Relaxed structures: amorphous Hf56Ta30Si14 oxide

A learned potential made each cell by melting and quenching, and DFT then relaxed it at 0 K.

A cell of the glass, with its volume free (Hf18O69Si4Ta10), relaxed in r2SCAN+rVV10:
101
Lattice="11.0348 0 0 0 11.0348 0 0 0 11.0348" pbc="T T T"
O 4.549 6.992 0.005
O 3.065 10.132 0.107
Ta 1.25 9.723 0.2
Hf 7.359 0.41 0.269
O 5.216 0.861 0.329
O 0.603 5.91 0.316
O 8.076 7.715 0.411
O 9.235 1.331 0.467
Hf 9.732 6.579 0.699
O 0.646 3.226 0.974
Hf 9.515 3.358 1.013
O 2.98 5.034 0.968
O 5.14 3.713 1.171
O 0.345 8.446 1.347
O 0.844 0.194 1.422
O 7.345 9.872 1.476
Ta 1.392 4.988 1.834
O 7.037 1.434 2.038
Ta 4.81 1.694 2.074
O 2.97 1.953 2.092
O 10.286 4.937 2.216
O 6.362 6.836 2.226
O 7.845 3.849 2.253
Ta 1.063 1.786 2.407
Ta 7.589 8.249 2.397
O 9.218 7.428 2.591
Hf 5.599 5.044 2.773
O 10.245 2.471 2.935
Si 0.876 8.197 2.911
O 1.048 6.551 2.981
O 2.44 8.636 3.037
Si 7.223 2.633 3.099
O 5.046 0.349 3.343
O 3.884 5.926 3.3
O 5.615 2.94 3.414
O 1.402 3.807 3.382
O 10.954 9.02 3.896
Ta 10.563 4.121 4.144
O 4.883 8.68 4.146
O 7.645 9.217 4.135
O 1.31 1.206 4.172
Ta 3.486 7.462 4.264
O 7.85 2.335 4.522
O 6.299 5.033 4.589
O 9.097 5.117 4.559
Hf 5.664 10.295 5.016
Hf 9.399 9.178 5.154
O 9.919 0.091 5.342
O 1.913 7.454 5.406
O 10.252 2.832 5.608
O 0.527 5.127 5.55
O 10.236 7.427 5.827
Hf 7.679 4.891 5.944
O 4.41 6.751 5.879
Hf 0.585 1.114 5.995
Si 0.653 6.676 6.004
O 4.239 0.055 6.075
Hf 8.519 1.426 6.114
O 7.689 6.921 6.205
O 7.17 0.042 6.283
O 5.954 8.941 6.703
O 1.749 10.92 6.902
Ta 5.823 7.013 7.043
O 1.279 2.716 7.186
O 7.996 3.094 7.197
O 8.961 9.242 7.197
Si 3.291 0.007 7.382
O 10.057 1.328 7.604
O 6.472 5.231 7.593
O 0.634 6.816 7.623
Hf 10.298 3.525 7.719
O 9.194 5.226 7.664
Hf 9.35 7.29 7.815
Hf 7.091 9.848 8.18
O 3.422 1.444 8.266
O 3.595 9.784 8.317
O 5.87 0.447 8.556
O 7.488 7.731 8.64
O 4.903 7.269 8.662
O 5.343 3.524 8.929
Ta 2.054 3.006 8.98
O 0.536 4.34 9.014
Hf 7.438 3.957 9.157
O 2.833 4.999 9.224
O 9.366 2.956 9.466
Hf 1.174 6.299 9.468
Hf 10.05 0.921 9.643
Ta 5.048 1.77 9.57
O 8.332 10.821 9.558
O 0.885 1.814 9.727
O 10.18 7.105 9.696
Hf 3.914 8.731 9.927
O 0.133 10.271 9.893
O 5.941 9.321 10.024
O 1.94 8.077 10.119
O 6.951 2.246 10.197
O 6.433 5.315 10.303
O 3.445 2.766 10.353
Hf 6.464 7.315 10.367
Hf 4.41 4.814 10.559
O 8.879 4.935 10.982

A cell of the glass, with its volume free (Hf18O71Si5Ta10), relaxed in r2SCAN+rVV10:
104
Lattice="10.8816 0 0 0 10.8816 0 0 0 10.8816" pbc="T T T"
O 10.303 7.621 0.138
Ta 2.064 1.655 0.19
O 2.108 8.727 0.246
Hf 5.627 7.049 0.314
O 2.042 5.887 0.421
O 5.538 9.175 0.506
O 8.155 10.183 0.575
O 4.452 5.265 0.676
Hf 9.028 1.172 0.908
O 1.286 3.223 1.009
O 0.146 1.011 1.105
O 3.758 2.261 1.053
Hf 3.644 9.671 1.131
O 6.389 3.299 1.378
O 9.085 5.618 1.388
O 7.248 7.457 1.581
O 4.11 7.671 1.652
O 2.294 0.257 1.774
Ta 5.332 1.902 2
Ta 3.234 6.007 2.03
Hf 6.744 9.715 2.071
O 4.948 10.868 2.231
O 7.267 0.947 2.42
O 8.976 2.84 2.355
Si 9.333 4.424 2.481
Si 1.261 3.586 2.569
O 1.72 6.98 2.587
O 0.022 4.544 2.894
Ta 0.719 0.277 2.988
O 2.662 4.308 3.003
O 9.695 0.468 3.091
Ta 8.415 6.922 3.115
O 8.404 8.966 3.203
O 0.792 9.339 3.281
O 1.11 2.272 3.504
O 4.472 5.962 3.518
O 4.95 2.679 3.643
O 8.391 5.013 3.646
O 5.87 8.973 3.774
O 10.186 7.088 3.898
Ta 8.373 1.741 4.12
Ta 1.086 7.605 4.23
O 3.269 8.541 4.358
O 7.233 7.049 4.541
Hf 4.15 4.168 4.664
O 1.597 0.36 4.885
Hf 4.97 7.474 4.898
O 7.507 0.279 5.12
O 9.862 2.081 5.148
Hf 7.576 9.138 5.061
O 2.009 6.166 5.177
O 7.246 2.729 5.279
O 2.778 3.125 5.628
O 4.697 0.197 5.744
Hf 0.922 2.337 5.664
O 5.307 5.504 5.663
Hf 2.997 10.022 5.725
O 9.32 8.873 5.924
O 1.26 8.543 6.009
O 5.126 3.121 6.422
O 8.565 4.911 6.44
O 6.202 8.542 6.387
Hf 6.15 1.307 6.496
O 0.587 4.137 6.498
O 3.857 7.701 6.822
Hf 6.647 4.58 6.874
Hf 2.047 6.642 7.142
O 10.723 6.654 7.07
Ta 10.481 8.649 7.344
O 1.736 1.685 7.417
Ta 10.016 4.76 7.518
O 0.088 10.52 7.513
O 3.194 4.959 7.624
Hf 3.458 2.942 7.674
O 2.72 10.233 7.696
O 6.464 6.19 7.923
O 7.645 0.774 7.965
O 9.77 2.872 8.105
Si 1.453 0.228 8.159
O 4.729 1.348 8.193
Hf 5.501 7.865 8.156
O 7.236 3.145 8.32
O 1.156 8.228 8.611
O 9.166 8.719 8.729
Si 8.551 2.046 8.833
O 5.773 9.975 8.881
O 1.493 5.871 9.025
O 4.857 3.899 9.133
O 9.48 5.492 9.219
Si 5.026 0.439 9.515
Hf 7.845 10.04 9.46
O 2.549 2.985 9.642
O 4.289 6.981 9.58
O 1.269 0.587 9.71
O 9.223 0.694 9.715
Hf 3.257 5.046 9.772
O 7.037 7.937 9.787
Hf 6.468 3.563 10.292
Ta 1.116 7.393 10.349
O 3.691 0.104 10.398
O 8.375 2.714 10.447
O 6.039 1.273 10.497
Hf 8.592 6.657 10.461
O 6.912 5.49 10.617

A cell of the glass, with its volume free (Hf18O69Si4Ta10), relaxed in r2SCAN+rVV10:
101
Lattice="10.9175 0 0 0 10.9175 0 0 0 10.9175" pbc="T T T"
O 7.128 10.277 0.043
O 6.399 6.876 0.098
O 6.568 4.131 0.247
Hf 10.478 7.11 0.216
O 2.828 3.675 0.432
O 1.155 6.002 0.414
O 3.172 9.746 0.375
O 0.289 9.116 0.451
O 3.761 7.072 0.581
O 6.087 1.429 0.709
Hf 4.849 3.082 0.715
Ta 8.28 4.141 0.875
Ta 7.236 8.432 0.926
O 9.554 0.462 1.07
O 9.249 5.741 1.143
O 5.384 9.262 1.36
Ta 7.742 0.591 1.543
Hf 1.947 2.167 1.693
Hf 2.491 5.461 1.681
O 1.229 0.155 1.914
O 8.404 2.566 1.902
O 4.554 4.813 1.999
Ta 3.719 8.516 2.136
O 1.143 3.908 2.29
O 2.042 7.499 2.349
O 10.194 7.743 2.343
O 8.172 9.684 2.317
Hf 10.263 9.899 2.34
O 3.873 2.231 2.417
O 7.145 7.257 2.466
O 7.69 4.743 2.878
O 4.637 7.362 3.235
O 3.194 9.891 3.231
O 7.08 1.064 3.274
Hf 8.819 6.524 3.341
Hf 5.726 5.701 3.411
O 1.612 1.947 3.696
O 10.464 5.479 3.837
O 0.686 9.247 3.846
O 10.127 0.339 3.864
Hf 7.763 2.866 3.891
O 2.104 5.585 3.914
Hf 0.763 7.246 3.918
O 5.797 3.515 4.079
Hf 1.744 10.897 4.197
Hf 0.701 3.777 4.33
Hf 4.116 2.488 4.442
O 9.806 2.807 4.359
O 7.218 6.44 4.812
O 9.637 7.794 4.836
O 3.529 0.689 4.981
Si 9.793 1.198 5.221
O 2.716 3.649 5.203
O 4.578 5.69 5.192
O 2.091 7.49 5.575
O 8.178 1.574 5.659
O 7.654 4.069 5.825
Ta 2.859 5.526 5.871
O 0.329 1.632 5.966
O 0.8 4.974 6.174
O 5.473 9.936 6.217
O 1.904 10.184 6.234
O 9.765 10.673 6.295
O 5.095 1.954 6.424
Ta 7.204 5.854 6.584
Hf 9.267 8.685 6.572
Hf 3.919 0.205 6.883
Hf 6.922 2.549 6.946
O 8.771 6.622 7.113
O 5.966 7.163 7.261
Ta 1.942 8.378 7.328
O 3.582 4.575 7.414
Hf 0.481 0.282 7.508
O 0.042 8.797 7.538
O 3.666 8.965 7.634
O 7.714 9.209 7.729
O 6.234 4.466 7.804
O 1.895 6.561 7.846
Ta 5.862 9.029 7.777
O 2.441 1.327 7.898
O 9.707 3.877 7.932
Ta 0.222 5.156 8.058
Si 4.761 4.628 8.501
O 7.83 2.114 8.609
O 5.206 10.875 8.635
O 10.368 1.417 8.751
Si 9.331 2.63 8.948
O 1.272 4.02 9.017
O 1.543 10.024 9.004
O 10.441 6.422 9.223
O 4.59 5.972 9.331
O 4.54 3.323 9.45
Hf 2.565 2.565 9.465
O 5.166 8.592 9.682
O 9.307 3.346 10.413
Si 4.941 7.112 10.393
O 1.263 1.489 10.673
Hf 5.078 10.69 10.666
O 3.735 1.343 10.789
O 8.745 8.175 10.835
Ta 1.507 10.451 10.869

A cell of the glass, with its volume free (Hf18O66Si5Ta8), relaxed in r2SCAN+rVV10:
97
Lattice="10.7277 0 0 0 10.7277 0 0 0 10.7277" pbc="T T T"
O 6.457 5.603 0.134
Hf 1.405 0.522 0.449
Si 4.236 9.679 0.553
O 5.498 10.688 0.761
O 9.837 0.182 0.905
O 3.41 5.345 1.036
Ta 6.675 7.418 1.066
Hf 8.856 2.011 1.204
O 0.621 5.883 1.244
O 2.946 10.338 1.191
O 4.727 8.254 1.287
O 2.057 2.224 1.457
Hf 0.536 3.898 1.481
O 8.408 6.696 1.531
O 9.155 4.17 1.586
O 7.386 9.103 1.674
O 2.368 7.756 1.791
O 10.414 8.528 1.774
Hf 3.676 3.451 1.93
O 5.745 3.639 1.895
Si 6.547 10.457 2.012
O 7.463 1.047 2.129
Si 10.155 10.041 2.283
Si 8.876 5.503 2.459
O 0.91 0.002 2.553
O 10.391 2.349 2.632
O 5.874 6.478 2.631
Ta 0.801 7.246 2.585
Hf 3.879 6.854 2.743
O 1.76 4.002 3.014
O 10.168 5.924 3.413
O 5.714 10.17 3.353
Hf 1.346 1.728 3.626
O 4.121 4.884 3.566
O 9.285 10.041 3.613
O 7.97 5.144 3.773
O 3.389 2.485 3.864
Hf 6.096 4.434 3.882
O 2.044 6.275 4.023
O 0.832 8.396 4.328
O 3.775 8.03 4.398
O 5.86 2.608 4.567
O 3.484 0.183 4.773
Hf 2.592 4.429 4.926
Hf 5.001 9.5 5.016
O 0.214 0.762 5.062
O 1.275 2.995 5.326
Hf 10.226 9.58 5.336
Hf 9.462 5.646 5.376
O 9.102 7.809 5.398
O 6.553 8.248 5.38
Ta 4.418 1.7 5.454
O 9.495 3.782 5.704
O 5.858 5.069 5.761
Hf 2.179 7.637 5.759
O 5.8 0.433 6.063
O 3.249 5.927 6.334
O 3.962 3.396 6.446
O 0.462 6.18 6.417
Hf 10.381 2.179 6.455
Ta 7.724 7.979 6.777
O 8.777 9.812 6.849
O 1.002 8.948 6.87
O 8.393 1.724 6.955
O 3.61 8.861 7.009
O 8.502 6.14 7.103
O 3.317 1.066 7.183
Ta 4.858 5.285 7.327
O 6.037 6.844 7.516
O 0.271 0.48 7.677
Ta 7.117 0.621 7.719
O 6.565 9.384 7.764
O 0.606 3.062 7.975
Hf 2.197 10.315 8.069
Hf 10.295 6.408 8.277
O 5.679 1.525 8.519
Hf 3.833 2.434 8.646
O 3.136 4.409 8.555
Hf 5.057 8.317 8.586
O 5.628 4.101 8.666
O 9.265 8.048 8.651
Hf 9.821 9.978 8.772
O 4.097 6.566 9.068
O 8.208 0.256 9.261
O 9.859 4.774 9.297
O 1.321 6.708 9.252
Si 0.151 3.527 9.403
O 2.46 1.206 9.53
O 3.832 9.51 9.674
O 0.911 9.843 9.729
Ta 2.67 5.639 9.943
O 6.366 8.089 10.069
O 1.439 4.086 10.296
O 10.47 2.419 10.555
O 7.613 2.803 10.551
Ta 6.103 3.837 10.598
O 4.301 2.975 10.676

A cell of the glass, with its volume free (Hf18O69Si4Ta10), relaxed in r2SCAN+rVV10:
101
Lattice="10.8234 0 0 0 10.8234 0 0 0 10.8234" pbc="T T T"
O 1.383 1.941 0.034
O 3.74 6.548 0.084
Ta 7.183 0.831 0.247
O 10.214 3.854 0.28
O 5.613 4.457 0.286
Hf 10.199 1.783 0.493
O 3.589 3.173 0.717
O 9.057 10.786 0.842
Si 9.039 4.778 0.908
Ta 2.7 5.093 0.97
O 7.997 8.248 1.223
O 9.661 6.251 1.343
O 6.161 6.715 1.425
O 3.032 8.74 1.707
O 1.67 6.458 1.833
Hf 2.351 1.797 1.948
O 6.555 0.424 1.985
O 0.71 0.47 2.004
O 7.961 4.159 1.953
O 10.547 8.595 2.057
O 1.668 3.806 2.169
Hf 5.939 4.803 2.335
O 9.473 1.853 2.413
Ta 9.922 10.272 2.432
O 3.958 0.958 2.587
O 4.022 5.468 2.588
Ta 6.926 7.928 2.853
Hf 10.776 6.805 3.091
O 10.169 4.653 3.205
Hf 3.068 7.318 3.173
O 5.082 8.196 3.313
O 8.184 9.489 3.314
O 6.145 3.053 3.367
O 7.039 6.111 3.506
Hf 5.598 1.062 3.694
Hf 8.373 2.942 3.665
O 2.058 2.325 4.045
Ta 0.86 3.896 3.993
O 1.417 8.304 4.085
O 1.518 5.756 4.235
O 10.106 10.587 4.426
O 7.629 1.236 4.518
O 9.418 6.98 4.484
O 10.261 2.531 4.788
O 7.131 8.057 4.997
O 5.904 10.214 4.985
O 8.267 4.372 5.081
O 3.625 6.886 5.114
Hf 7.939 10.165 5.274
Si 10.432 1.057 5.414
Ta 7.934 6.145 5.438
O 4.307 1.378 5.474
Hf 5.116 8.185 5.577
O 1.133 0.703 5.838
O 1.32 4.028 5.888
Hf 1.284 9.313 5.851
O 5.995 5.866 5.988
O 3.504 9.658 5.961
O 3.767 4.029 6.051
Hf 2.528 2.356 6.16
Ta 2.425 5.761 6.336
Si 4.241 0.176 6.613
O 9.36 0.695 6.572
O 10.343 8.755 6.75
O 1.859 7.652 6.769
O 8.572 6.194 7.198
O 7.893 9.5 7.216
Ta 5.209 4.572 7.304
O 6.815 3.6 7.396
O 5.378 8.037 7.454
O 3.101 0.906 7.556
O 0.918 5.661 7.642
O 5.445 10.809 7.634
O 3.649 5.863 7.702
O 1.492 2.693 8.07
O 0.938 10.039 8.094
Hf 9.603 10.279 8.216
Hf 0.451 7.605 8.329
O 9.516 3.531 8.431
Hf 8.063 4.782 8.478
Hf 6.365 9.316 8.535
O 6.101 5.593 8.704
O 4.439 3.497 8.883
Hf 0.442 4.201 8.95
Hf 1.649 0.853 9.085
O 10.387 0.883 9.441
O 10.138 6.236 9.44
O 7.372 7.676 9.566
O 9.878 8.741 9.586
O 7.645 10.585 9.558
O 1.791 7.94 9.742
O 5.044 8.639 10.128
O 1.793 4.861 10.255
Hf 5.671 6.598 10.341
O 2.861 10.512 10.258
Si 4.811 3.164 10.412
O 5.579 1.746 10.528
O 8.056 5.421 10.53
Ta 8.94 7.428 10.592
Ta 3.179 8.728 10.698
O 8.21 2.302 10.803

A cell of the glass, with its volume free (Hf18O71Si5Ta10), relaxed in r2SCAN+rVV10:
104
Lattice="11.2763 0 0 0 11.2763 0 0 0 11.2763" pbc="T T T"
O 4.778 3.257 0.049
O 2.547 0.996 0.224
O 6.777 10.386 0.353
O 10.995 1.315 0.536
O 3.011 5.221 0.479
O 6.194 5.484 0.652
Ta 4.25 8.711 0.737
Ta 1.28 4.704 0.917
O 10.717 3.824 1.084
O 7.897 7.869 1.228
O 5.806 1.321 1.34
O 7.653 3.36 1.353
O 9.499 10.003 1.401
O 2.01 3.045 1.577
Ta 1.169 0.994 1.661
Si 6.264 11.055 1.745
Hf 3.956 2.299 1.76
O 2.801 8.794 1.834
O 5.392 7.713 1.855
Ta 6.903 6.537 1.987
O 4.921 10.231 2.121
O 0.706 10.467 2.072
Ta 9.31 3.694 2.25
O 0.712 5.963 2.151
O 8.857 5.713 2.33
Si 10.53 9.841 2.596
O 3.024 0.756 2.722
O 10.621 8.228 2.959
O 7.347 10.937 2.952
O 9.203 2.047 3.069
O 4.721 3.498 3.077
O 0.563 1.721 3.289
Ta 10.556 6.417 3.354
Hf 3.194 10.096 3.468
O 6.363 6.257 3.823
O 10.211 4.408 3.871
O 10.188 10.594 3.998
O 5.974 1.255 4.338
Si 7.058 0.083 4.502
Hf 10.392 1.243 4.487
O 4.097 8.47 4.557
O 1.641 9.731 4.551
Hf 5.639 3.18 4.804
O 0.584 6.184 4.755
O 7.604 3.705 4.926
O 9.159 6.591 4.875
Hf 4.993 6.707 5.166
O 3.958 11.029 5.344
O 8.336 0.855 5.37
O 6.812 10.08 5.448
Hf 9.212 4.422 5.672
O 3.896 2.732 5.757
O 10.342 2.826 5.942
O 3.04 6.134 5.856
O 0.447 0.717 6.012
O 5.175 4.867 6.004
O 11.039 8.147 6.004
Si 9.67 7.32 6.254
Hf 0.858 10.061 6.349
Hf 3.936 9.347 6.427
Ta 1.273 6.755 6.451
O 5.525 7.878 6.688
O 6.064 1.905 6.925
O 2.206 8.397 6.876
Hf 4.014 1.108 6.961
Hf 3.365 4.352 7.021
O 10.106 5.874 6.984
Ta 7.935 1.54 7.13
O 8.541 8.051 7.057
Hf 7.001 9.244 7.314
Hf 0.416 2.119 7.494
O 1.387 5.121 7.462
O 2.522 10.848 7.485
O 2.396 2.494 7.568
O 8.218 3.582 7.62
O 10.804 9.959 7.772
O 5.152 10.216 7.76
O 7.501 11.211 7.93
O 9.673 1.384 8.028
O 0.448 7.231 8.393
O 10.969 3.643 8.618
O 4.064 4.851 8.751
Ta 10.964 5.478 8.927
O 4.274 0.931 9.011
O 0.706 1.065 9.237
Si 8.246 4.036 9.204
O 9.106 5.388 9.421
Hf 11.14 9.02 9.416
O 7.064 9.181 9.398
Hf 2.53 0.055 9.737
Hf 5.848 10.86 9.651
O 6.695 4.171 9.764
Hf 10.099 1.173 10.035
O 6.839 1.257 10.137
O 9.707 10.554 10.113
O 8.746 2.834 10.212
O 1.548 9.678 10.152
O 9.837 7.904 10.381
O 0.639 5.353 10.525
Hf 4.621 5.344 10.588
O 4.224 10.152 10.641
O 4.3 7.322 10.713
Hf 8.502 9.167 11.13
Ta 6.624 2.763 11.178
